Relaxed structures from a DFT study of an O vacancy near the interface of amorphous Al2O3 on amorphous InGa3Zn2O8

They can include metastable forms and reference structures, such as a clean host or a free molecule. Learned potentials proposed many of the starting structures, and made any amorphous part.

A periodic cell (Al52Ga30In10O157Zn20), relaxed in r2SCAN:
269
Lattice="11 0 0 0 11 0 0 0 25.3497" pbc="T T T"
Ga 8.355 3.892 0.237
O 7.856 9.373 0.219
O 0.285 9.896 0.292
In 2.51 3.881 0.437
Zn 7.516 0.307 0.716
Zn 3.608 0.66 0.681
O 5.602 7.193 0.754
Ga 9.575 9.095 0.925
Ga 5.537 5.23 0.971
Ga 3.426 7.323 1.016
O 8.939 5.474 1.131
O 5.797 3.198 1.229
O 3.676 5.45 1.175
In 10.974 6.177 1.249
O 1.506 7.709 1.214
O 2.984 2.271 1.677
Zn 10.898 2.849 1.728
O 8.946 2.859 1.669
O 3.278 10.09 1.735
O 0.329 0.967 1.794
Zn 1.423 9.69 1.919
O 8.965 10.54 2.142
O 6.291 0.393 2.235
O 9.864 7.795 2.318
O 0.76 4.454 2.363
Ga 6.107 2.142 2.664
Zn 8.267 6.46 2.676
O 6.001 5.529 2.81
O 3.904 7.798 2.804
O 7.248 8.045 3.09
Ga 10.25 0.344 3.198
Zn 8.676 3.744 3.327
Ga 5.618 7.319 3.331
Ga 2.871 1.984 3.454
Ga 3.841 9.843 3.452
In 7.29 10.058 3.533
O 0.364 9.802 3.623
O 4.666 2.569 3.868
Zn 4.761 4.602 3.913
O 0.915 6.713 3.919
O 7.313 2.513 4.039
Ga 10.653 8.052 3.978
O 2.867 0.324 4.146
Ga 1.273 4.822 4.098
O 10.014 1.902 4.274
O 8.676 5.365 4.278
Zn 2.751 7.149 4.336
O 5.409 9.721 4.379
O 1.807 2.924 4.587
O 3.102 5.232 4.711
O 8.741 10.729 4.92
O 2.969 8.896 5.071
Zn 1.605 10.317 5.139
O 5.257 7.219 5.195
Ga 8.351 1.574 5.362
Ga 5.524 2.478 5.564
O 5.876 4.314 5.637
O 9.931 7.938 5.634
Zn 0.046 2.687 5.677
O 0.541 4.624 5.839
O 6.563 1.016 5.957
Ga 4.654 8.856 5.99
In 7.648 5.405 6.099
Zn 4.72 5.905 6.43
In 2.475 3.87 6.587
Zn 10.736 6.27 6.59
In 9.14 9.586 6.713
O 0.511 10.251 6.668
O 4.086 2.467 6.754
O 4.527 10.447 6.999
O 7.071 9.161 7.171
O 1.001 2.38 7.425
O 9.195 5.501 7.393
O 1.365 7.007 7.412
Ga 6.313 10.821 7.388
O 6.295 6.098 7.645
Ga 0.858 8.69 7.743
Zn 1.504 0.494 7.816
O 3.657 5.103 7.796
O 4.203 8.058 7.821
In 8.152 2.345 8.047
O 8.849 0.188 8.153
O 10.12 8.685 8.399
Ga 4.5 1.923 8.461
O 6.217 1.229 8.634
Zn 2.892 6.724 8.718
Ga 3.856 9.82 8.683
In 6.174 7.876 8.816
O 1.999 9.597 8.826
O 3.196 0.752 8.935
Ga 5.474 4.835 8.944
O 7.13 3.981 9.028
Ga 0.366 2.712 9.189
Zn 8.756 5.1 9.223
O 9.622 3.152 9.448
O 5.505 9.767 9.61
O 0.257 0.87 9.726
O 4.524 3.302 9.675
O 1.625 3.939 9.771
Ga 9.524 7.893 9.92
Ga 9.559 10.975 9.857
O 4.888 6.303 9.973
O 7.791 7.323 9.976
O 10.059 6.186 10.311
Zn 1.92 0.083 10.397
Zn 6.345 0.311 10.527
O 2.081 6.959 10.579
O 8.213 0.909 10.733
Ga 3.09 3.346 10.807
O 9.877 9.452 10.965
In 0.761 5.402 11.126
O 3.004 9.799 11.283
O 2.451 1.772 11.537
In 9.104 2.587 11.613
Zn 7.86 6.309 11.728
Ga 4.471 6.354 11.775
O 10.965 3.535 11.937
Ga 2.207 8.293 11.885
O 5.317 1.041 12.036
O 3.518 4.685 12.03
O 8.218 4.462 12.137
O 6.106 6.901 12.417
Zn 3.704 0.149 12.508
O 10.309 1.101 12.83
Ga 1.089 1.55 12.821
Ga 9.879 9.113 12.83
O 8.526 7.845 12.943
O 3.509 7.471 12.956
O 0.657 8.332 12.993
O 0.625 5.645 13.249
Ga 6.189 1.867 13.39
O 1.996 0.059 13.491
Ga 6.77 8.247 13.539
O 8.032 2.129 13.627
O 5.987 3.683 13.646
Al 0.056 4.051 13.656
Zn 4.106 4.134 13.758
Al 7.831 4.086 13.825
O 6.58 10.04 13.77
O 1.302 2.869 14.055
Al 0.72 7.048 14.259
O 9.733 10.027 14.42
Ga 9.456 0.952 14.574
O 9.563 4.038 14.586
O 7.519 5.607 14.782
Al 3.766 7.5 14.804
O 4.232 5.708 15.005
O 5.533 1.365 15.105
O 5.794 7.619 15.084
O 3.399 9.3 15.078
Al 2.04 10.477 15.135
O 2.115 6.788 15.247
O 10.359 7.283 15.318
Al 6.502 10.851 15.306
O 3.32 3.433 15.496
Al 5.903 5.793 15.618
Al 8.8 6.494 15.725
Al 1.483 2.52 15.835
O 8.097 0.371 15.906
O 10.574 1.909 15.881
Al 2.579 5.133 15.881
Al 9.985 9.002 15.93
O 2.33 0.966 16.024
O 0.714 9.663 16.032
O 0.887 4.286 16.114
O 8.301 8.222 16.074
Al 4.828 2.701 16.158
Al 9.893 3.581 16.387
O 5.868 4.127 16.468
O 5.78 9.814 16.509
Al 6.631 8.221 16.732
Al 4.114 9.368 16.72
O 8.172 2.873 16.942
O 9.054 5.187 16.925
O 4.121 7.658 17.01
O 6.749 6.38 17.169
Al 7.389 4.418 17.358
Al 8.064 1.215 17.473
O 2.722 5.32 17.623
O 2.963 10.209 17.633
O 4.402 1.952 17.657
O 1.639 2.534 17.801
Al 1.209 9.629 17.769
Al 2.775 1.033 17.917
O 10.279 9.118 18.105
O 10.396 3.465 18.217
Al 1.269 4.351 18.237
Al 2.968 6.991 18.162
O 1.5 7.965 18.231
O 6.633 0.625 18.33
O 9.457 0.816 18.49
O 6.941 8.55 18.457
O 0.987 0.204 18.599
Al 0.022 1.809 18.56
O 0.212 5.744 18.571
Al 7.343 6.844 18.928
Al 9.565 5.062 18.958
Al 10.849 7.442 18.951
O 7.602 4.784 19.08
O 9.088 6.873 19.088
Al 5.234 1.567 19.212
Al 6.476 10.074 19.379
Al 9.552 10.245 19.35
O 3.503 0.941 19.668
O 4.83 9.358 19.67
O 3.555 6.819 19.797
O 1.955 4.258 20.041
O 6.057 2.921 20.137
O 6.057 6.451 20.091
O 8.054 10.071 20.234
O 0.56 1.89 20.274
Al 1.078 0.145 20.49
Al 6.239 4.71 20.525
O 5.817 0.472 20.63
O 2.208 9.746 20.603
O 9.877 4.709 20.684
O 0.285 7.502 20.675
Al 5.001 7.836 20.658
Al 3.883 10.484 20.686
Al 3.02 5.488 20.804
O 10.532 10.317 20.785
Al 1.394 3.053 21.232
O 4.455 4.607 21.393
Al 6.66 1.829 21.491
Al 0.135 5.835 21.538
Al 1.827 8.149 21.539
O 6.343 8.572 21.65
O 1.893 6.244 21.932
O 3.684 8.202 21.906
Al 7.7 9.568 21.902
O 8.34 2.347 21.989
O 7.274 4.884 22.038
Al 8.965 4.218 22.155
O 1.1 0.389 22.291
O 2.768 2.456 22.254
O 0.498 3.974 22.41
O 4.01 10.944 22.498
Al 10.718 10.171 22.604
Al 4.212 3.399 22.671
O 9.188 9.055 22.733
O 9.869 6.037 22.776
O 7.197 0.097 22.87
O 5.707 2.463 22.858
O 0.908 8.82 23.048
Al 2.567 0.833 23.053
Al 8.53 1.357 23.478
Al 6.652 5.765 23.454
O 5.076 6.384 23.469
Al 4.285 7.905 23.504
Al 5.468 10.802 23.539
Al 9.322 7.471 23.562
O 10.031 0.475 23.896
O 9.321 3.771 23.957
Al 0.087 3.963 24.086
O 7.653 7.106 24.063
O 5.444 9.145 24.171
O 4.1 3.478 24.439
O 2.156 0.574 24.714
O 2.954 8.008 24.659
Al 5.765 2.604 24.784
O 6.686 4.574 24.835
Al 1.128 8.384 24.793
O 5.2 0.86 24.93
O 7.594 1.924 24.89
O 0.972 5.16 25.017
O 10.341 7.705 25
O 0.541 2.599 25.124
Al 6.642 8.192 25.078
Al 0.442 0.752 25.256

A periodic cell (Al52Ga30In10O157Zn20), relaxed in r2SCAN:
269
Lattice="11 0 0 0 11 0 0 0 25.3497" pbc="T T T"
Ga 8.367 3.921 0.225
O 7.881 9.368 0.186
O 0.312 9.885 0.258
In 2.505 3.875 0.449
Zn 7.543 0.296 0.68
Zn 3.621 0.677 0.681
O 5.609 7.189 0.723
Ga 9.602 9.075 0.896
Ga 5.542 5.212 0.952
Ga 3.46 7.331 1.002
O 8.966 5.507 1.065
O 5.834 3.188 1.224
O 3.686 5.454 1.166
In 0.006 6.172 1.247
O 1.538 7.714 1.208
O 8.921 2.879 1.643
O 0.407 0.95 1.702
O 3.034 2.28 1.683
O 3.322 10.098 1.733
Zn 10.887 2.824 1.754
Zn 1.462 9.703 1.894
O 9.015 10.5 2.122
O 6.361 0.397 2.214
O 0.774 4.445 2.342
O 9.883 7.783 2.296
Zn 8.284 6.423 2.639
Ga 6.179 2.142 2.664
O 6.015 5.512 2.781
O 3.957 7.822 2.792
Ga 10.325 0.359 3.088
O 7.279 8.048 3.053
Ga 5.659 7.295 3.298
Zn 8.778 3.612 3.409
Ga 2.948 2.007 3.47
Ga 3.899 9.882 3.453
In 7.363 10.065 3.513
O 0.388 9.799 3.619
O 4.754 2.547 3.877
Zn 4.734 4.581 3.87
O 0.895 6.699 3.924
O 10.043 1.916 4.002
Ga 10.652 8.055 3.957
O 2.879 0.334 4.135
Ga 1.275 4.766 4.103
O 7.303 2.415 4.157
O 8.682 5.33 4.235
Zn 2.724 7.188 4.259
O 5.473 9.844 4.407
O 1.933 3.005 4.561
O 3.139 5.323 4.695
O 3.038 8.908 5.047
O 8.695 10.765 5.021
Zn 1.634 10.311 5.132
O 5.419 7.252 5.182
Ga 8.691 1.655 5.377
Ga 5.727 2.545 5.557
O 5.887 4.391 5.575
O 9.896 7.935 5.619
O 0.534 4.665 5.842
In 7.606 5.524 6.013
Ga 4.736 8.866 5.954
Zn 4.653 5.924 6.332
O 6.934 1.431 6.495
Zn 10.141 3.406 6.462
In 2.431 3.749 6.526
Zn 10.764 6.332 6.537
O 4.192 2.458 6.696
In 9.157 9.601 6.727
O 0.57 10.239 6.708
O 4.641 10.461 6.989
O 7.115 9.174 7.25
O 9.264 5.227 7.253
Ga 6.399 10.855 7.421
O 0.89 2.542 7.548
O 1.335 7.021 7.461
O 6.289 6.1 7.593
Zn 1.336 0.665 7.724
O 3.635 5.066 7.721
O 4.211 8.045 7.722
Ga 0.88 8.711 7.821
O 8.832 0.221 8.197
Ga 4.405 1.86 8.406
O 10.113 8.726 8.429
In 7.905 2.157 8.559
Ga 3.853 9.771 8.616
Zn 2.887 6.697 8.697
O 3.052 0.694 8.769
Ga 5.364 4.8 8.836
In 6.142 7.822 8.819
O 6.028 1.063 8.852
O 7.057 3.998 8.979
O 2.058 9.404 8.99
Zn 8.728 5.126 9.157
Ga 0.341 2.745 9.332
O 9.579 3.195 9.538
O 4.45 3.252 9.615
O 5.401 9.611 9.711
O 0.22 0.861 9.763
O 1.603 3.969 9.875
O 4.844 6.267 9.901
O 7.823 7.155 9.883
Ga 9.518 7.865 9.927
Ga 9.538 10.973 9.912
O 10.164 6.185 10.202
Zn 1.921 0.013 10.323
O 8.132 1.014 10.642
Zn 6.193 0.167 10.653
O 2.238 6.891 10.693
Ga 3.084 3.32 10.827
O 9.752 9.437 10.987
In 0.763 5.405 11.209
O 2.986 9.834 11.369
O 2.418 1.723 11.484
In 9.11 2.618 11.7
Zn 7.723 6.287 11.712
Ga 4.31 6.393 11.692
Ga 2.194 8.325 11.924
O 3.53 4.654 12.034
O 5.258 1.046 12.103
O 10.965 3.528 12.057
O 8.159 4.475 12.138
O 5.987 6.962 12.323
Zn 3.621 0.194 12.577
O 10.248 1.038 12.789
Ga 1.024 1.534 12.754
O 8.446 7.823 12.923
Ga 9.813 9.078 12.855
O 3.46 7.478 13.012
O 0.596 8.313 12.97
O 0.665 5.642 13.296
Ga 6.167 1.876 13.424
O 1.904 0.05 13.508
Ga 6.683 8.241 13.504
O 8.012 2.121 13.632
O 5.976 3.686 13.691
Al 0.148 4.057 13.842
Al 7.812 4.104 13.836
Zn 4.101 4.151 13.766
O 6.562 10.041 13.76
O 1.367 2.774 14.014
Al 0.714 7.067 14.274
O 9.703 10.009 14.434
Ga 9.438 0.933 14.57
O 9.524 4.034 14.58
O 7.486 5.622 14.782
Al 3.742 7.513 14.834
O 4.196 5.711 15.024
O 5.519 1.362 15.132
O 5.768 7.617 15.079
O 3.386 9.322 15.095
Al 2.012 10.482 15.144
O 2.089 6.829 15.292
O 10.335 7.289 15.311
Al 6.484 10.841 15.305
O 3.306 3.434 15.508
Al 5.872 5.796 15.627
Al 8.777 6.498 15.717
Al 1.508 2.513 15.796
O 0.835 4.298 15.835
O 8.078 0.368 15.904
O 10.559 1.909 15.853
Al 2.536 5.141 15.852
O 2.331 0.958 16.043
Al 9.968 8.999 15.951
O 0.695 9.663 16.041
O 8.288 8.22 16.09
Al 4.812 2.706 16.17
Al 9.85 3.572 16.366
O 5.846 4.133 16.484
O 5.767 9.805 16.511
Al 6.62 8.22 16.736
Al 4.1 9.372 16.738
O 8.151 2.875 16.942
O 9.035 5.191 16.918
O 4.096 7.654 17.004
O 6.726 6.382 17.174
Al 7.371 4.424 17.36
Al 8.041 1.214 17.468
O 2.645 5.303 17.598
O 4.384 1.959 17.669
O 2.952 10.207 17.656
O 1.625 2.584 17.757
Al 1.201 9.632 17.774
Al 2.761 1.039 17.914
Al 2.934 6.977 18.144
O 10.268 9.128 18.107
O 10.402 3.482 18.182
O 1.479 7.965 18.23
O 6.617 0.622 18.325
Al 1.282 4.343 18.354
O 9.449 0.831 18.474
Al 0.009 1.82 18.532
O 6.931 8.548 18.462
O 0.983 0.231 18.575
O 0.209 5.739 18.583
Al 7.335 6.845 18.929
Al 9.552 5.066 18.95
Al 10.837 7.445 18.956
O 7.601 4.784 19.079
O 9.081 6.874 19.079
Al 5.222 1.567 19.215
Al 9.55 10.265 19.343
Al 6.468 10.071 19.387
O 4.81 9.359 19.64
O 3.476 0.949 19.674
O 3.548 6.798 19.769
O 6.056 2.914 20.133
O 1.979 4.251 20.072
O 6.049 6.443 20.087
O 0.568 1.916 20.243
O 8.056 10.094 20.223
Al 1.089 0.167 20.47
Al 6.237 4.702 20.526
O 5.799 0.466 20.619
Al 4.999 7.838 20.629
O 2.196 9.747 20.581
O 9.882 4.703 20.671
O 0.276 7.502 20.675
Al 3.875 10.479 20.673
Al 3.038 5.499 20.826
O 10.54 10.341 20.768
Al 1.403 3.038 21.254
O 4.464 4.604 21.398
Al 6.664 1.813 21.488
Al 0.136 5.831 21.538
Al 1.822 8.156 21.528
O 6.349 8.593 21.594
O 1.893 6.255 21.928
O 3.686 8.201 21.878
Al 7.71 9.574 21.888
O 8.347 2.348 21.962
O 7.28 4.882 22.026
Al 8.966 4.213 22.143
O 1.115 0.416 22.267
O 2.786 2.461 22.259
O 0.505 3.985 22.402
O 4.017 10.932 22.481
Al 10.729 10.182 22.587
Al 4.227 3.403 22.685
O 9.2 9.055 22.711
O 7.203 0.107 22.839
O 9.865 6.029 22.766
O 5.715 2.456 22.852
Al 2.589 0.832 23.038
O 0.924 8.837 23.029
Al 6.658 5.767 23.439
O 5.083 6.388 23.429
Al 8.552 1.376 23.461
Al 9.331 7.471 23.548
Al 4.294 7.909 23.48
Al 5.477 10.805 23.523
O 10.05 0.48 23.866
O 9.328 3.751 23.937
O 7.657 7.113 24.034
Al 0.094 3.971 24.082
O 5.465 9.141 24.137
O 4.119 3.48 24.45
O 2.97 8.012 24.64
O 2.186 0.568 24.693
Al 5.783 2.591 24.784
O 6.694 4.577 24.817
Al 1.147 8.385 24.777
O 5.209 0.851 24.916
O 7.602 1.91 24.865
O 0.99 5.171 24.998
O 10.365 7.699 24.975
O 0.566 2.607 25.101
Al 6.656 8.195 25.061
Al 0.474 0.755 25.213

A periodic cell (Al52Ga30In10O157Zn20, charge +1, net moment 1 μB), relaxed in r2SCAN:
269
Lattice="11 0 0 0 11 0 0 0 25.3497" pbc="T T T"
Ga 8.366 3.878 0.23
O 7.867 9.377 0.229
O 0.32 9.914 0.301
In 2.521 3.884 0.434
Zn 7.46 0.295 0.622
Zn 3.634 0.67 0.671
O 5.615 7.201 0.757
Ga 5.546 5.217 0.937
Ga 9.605 9.102 0.912
Ga 3.463 7.336 1.003
O 8.985 5.469 1.066
O 5.837 3.183 1.214
O 3.693 5.458 1.169
In 0.007 6.191 1.223
O 1.541 7.724 1.214
O 3.049 2.284 1.675
O 8.945 2.857 1.683
Zn 10.903 2.885 1.7
O 0.401 1.01 1.753
O 3.317 10.113 1.751
Zn 1.469 9.675 1.926
O 6.331 0.38 2.192
O 9.03 10.525 2.151
O 0.783 4.479 2.336
O 9.88 7.788 2.3
Ga 6.109 2.115 2.642
Zn 8.297 6.397 2.618
O 6.024 5.485 2.771
O 3.952 7.824 2.8
O 7.283 7.994 3.04
Ga 10.341 0.384 3.119
Ga 5.651 7.266 3.27
Zn 8.738 3.627 3.403
In 7.345 10.001 3.424
Ga 2.917 2.002 3.457
Ga 3.901 9.894 3.467
O 0.383 9.805 3.646
O 4.729 2.542 3.883
Zn 4.73 4.578 3.854
O 0.913 6.73 3.934
Ga 10.644 8.055 3.963
O 7.262 2.398 4.124
Ga 1.305 4.803 4.08
O 2.869 0.341 4.152
O 10 1.866 4.212
O 8.685 5.32 4.244
Zn 2.737 7.212 4.283
O 5.488 9.853 4.391
O 1.916 3.02 4.546
O 3.153 5.333 4.689
O 8.588 10.641 5.022
O 3.071 8.923 5.072
O 5.46 7.251 5.172
Zn 1.644 10.3 5.156
Ga 8.493 1.481 5.268
Ga 5.701 2.564 5.562
O 5.884 4.398 5.563
O 9.87 7.891 5.623
O 0.586 4.714 5.825
Ga 4.796 8.883 5.95
In 7.585 5.564 5.996
Zn 4.653 5.955 6.333
O 6.988 1.494 6.52
Zn 10.254 3.451 6.455
In 2.449 3.764 6.506
Zn 10.761 6.33 6.545
O 4.189 2.458 6.693
In 9.146 9.546 6.736
O 0.537 10.225 6.707
O 4.714 10.484 6.988
O 9.259 5.121 7.211
O 7.118 9.142 7.271
O 0.828 2.555 7.513
O 1.314 7.023 7.485
Ga 6.47 10.85 7.485
O 6.296 6.101 7.592
Zn 1.285 0.666 7.725
O 3.636 5.078 7.71
O 4.229 8.054 7.704
Ga 0.874 8.716 7.842
O 8.76 0.231 8.176
Ga 4.386 1.855 8.404
O 10.108 8.763 8.464
Ga 3.867 9.778 8.584
O 3.023 0.696 8.727
In 7.857 2.171 8.695
Zn 2.884 6.709 8.707
Ga 5.346 4.805 8.84
In 6.139 7.811 8.842
O 6.011 1.074 8.866
O 7.044 4.027 9.016
O 2.08 9.398 8.983
Zn 8.729 5.135 9.156
Ga 0.33 2.744 9.337
O 9.571 3.196 9.543
O 4.433 3.253 9.604
O 0.21 0.842 9.703
O 5.41 9.623 9.697
O 1.6 3.963 9.852
O 4.825 6.277 9.892
O 7.833 7.126 9.877
Ga 9.527 10.955 9.887
Ga 9.518 7.862 9.953
O 10.197 6.184 10.144
Zn 1.932 0.015 10.313
O 8.134 1.01 10.647
Zn 6.168 0.149 10.687
O 2.243 6.895 10.698
Ga 3.073 3.317 10.828
O 9.735 9.443 10.993
In 0.765 5.405 11.207
O 2.99 9.836 11.366
O 2.396 1.714 11.459
In 9.123 2.615 11.735
Zn 7.701 6.283 11.727
Ga 4.288 6.401 11.692
Ga 2.188 8.335 11.933
O 3.52 4.654 12.028
O 5.241 1.061 12.106
O 10.977 3.533 12.052
O 8.166 4.478 12.136
O 5.971 6.984 12.302
Zn 3.622 0.181 12.595
O 10.252 1.038 12.79
Ga 1.029 1.53 12.762
O 8.433 7.833 12.911
Ga 9.804 9.085 12.867
O 3.451 7.485 13.017
O 0.585 8.319 12.964
O 0.659 5.652 13.289
Ga 6.16 1.89 13.428
O 1.904 0.046 13.509
Ga 6.671 8.253 13.5
O 8.008 2.123 13.63
O 5.976 3.701 13.678
O 6.552 10.056 13.749
Al 7.812 4.114 13.838
Zn 4.099 4.161 13.767
Al 0.158 4.066 13.853
O 1.376 2.778 14.008
Al 0.709 7.074 14.273
O 9.701 10.017 14.441
Ga 9.438 0.937 14.582
O 9.524 4.033 14.573
O 7.486 5.635 14.777
Al 3.738 7.523 14.842
O 4.194 5.72 15.021
O 5.515 1.373 15.13
O 5.767 7.627 15.074
O 3.387 9.334 15.093
Al 2.011 10.489 15.151
O 2.084 6.837 15.291
O 10.33 7.299 15.308
Al 6.48 10.852 15.301
O 3.305 3.444 15.509
Al 5.872 5.806 15.626
Al 8.773 6.511 15.72
Al 1.513 2.522 15.796
O 0.833 4.307 15.816
O 8.073 0.378 15.904
O 10.56 1.917 15.852
Al 2.534 5.151 15.852
O 2.333 0.966 16.044
Al 9.969 9.006 15.961
O 0.696 9.669 16.046
O 8.287 8.232 16.091
Al 4.81 2.717 16.174
Al 9.847 3.579 16.366
O 5.848 4.143 16.479
O 5.767 9.816 16.508
Al 6.62 8.232 16.735
Al 4.1 9.384 16.737
O 8.151 2.884 16.942
O 9.035 5.199 16.916
O 4.091 7.664 16.997
O 6.727 6.394 17.172
Al 7.371 4.433 17.361
Al 8.04 1.223 17.47
O 2.641 5.314 17.597
O 4.384 1.971 17.673
O 2.954 10.217 17.66
O 1.624 2.596 17.755
Al 1.202 9.642 17.778
Al 2.761 1.049 17.916
Al 2.935 6.987 18.144
O 10.268 9.138 18.108
O 10.402 3.493 18.182
O 1.48 7.975 18.239
O 6.614 0.635 18.33
Al 1.286 4.352 18.364
O 9.447 0.839 18.476
Al 0.008 1.83 18.532
O 6.929 8.561 18.462
O 0.984 0.24 18.578
O 0.214 5.747 18.597
Al 7.337 6.859 18.927
Al 9.553 5.077 18.951
Al 10.838 7.456 18.962
O 7.6 4.796 19.08
O 9.083 6.885 19.076
Al 5.221 1.581 19.219
Al 9.548 10.273 19.346
Al 6.469 10.086 19.383
O 3.478 0.962 19.679
O 4.817 9.373 19.654
O 3.557 6.809 19.768
O 6.054 2.932 20.137
O 1.992 4.257 20.074
O 6.06 6.463 20.098
O 0.568 1.928 20.243
O 8.054 10.095 20.227
Al 1.087 0.178 20.473
Al 6.244 4.72 20.527
O 5.805 0.482 20.628
Al 5.003 7.851 20.636
O 2.197 9.76 20.593
O 9.878 4.722 20.676
O 0.269 7.52 20.686
Al 3.874 10.493 20.676
Al 3.042 5.514 20.827
O 10.537 10.354 20.773
Al 1.409 3.045 21.252
O 4.471 4.629 21.409
Al 6.669 1.832 21.483
Al 0.134 5.845 21.539
Al 1.821 8.167 21.533
O 6.34 8.605 21.63
O 1.891 6.265 21.927
O 3.686 8.199 21.887
Al 7.713 9.582 21.894
O 8.352 2.357 21.96
O 7.285 4.892 22.034
Al 8.97 4.216 22.143
O 1.11 0.432 22.272
O 2.79 2.469 22.263
O 0.507 3.989 22.398
O 4.015 10.94 22.489
Al 10.729 10.195 22.59
Al 4.231 3.412 22.677
O 9.202 9.066 22.722
O 9.881 6.033 22.791
O 7.217 0.115 22.857
O 5.72 2.466 22.853
Al 2.585 0.841 23.041
O 0.927 8.856 23.042
Al 6.669 5.778 23.446
Al 8.566 1.394 23.461
O 5.095 6.403 23.478
Al 4.299 7.923 23.486
Al 5.485 10.806 23.511
Al 9.339 7.482 23.555
O 10.055 0.489 23.887
O 9.335 3.741 23.94
Al 0.098 3.987 24.073
O 7.669 7.121 24.055
O 5.465 9.154 24.158
O 4.126 3.486 24.445
O 2.186 0.582 24.703
O 2.976 8.031 24.651
Al 5.785 2.606 24.77
O 6.702 4.581 24.823
Al 1.155 8.413 24.785
O 5.241 0.851 24.921
O 7.617 1.943 24.87
O 1.001 5.178 24.994
O 10.367 7.73 24.988
O 0.569 2.621 25.105
Al 6.653 8.197 25.071
Al 0.476 0.768 25.235
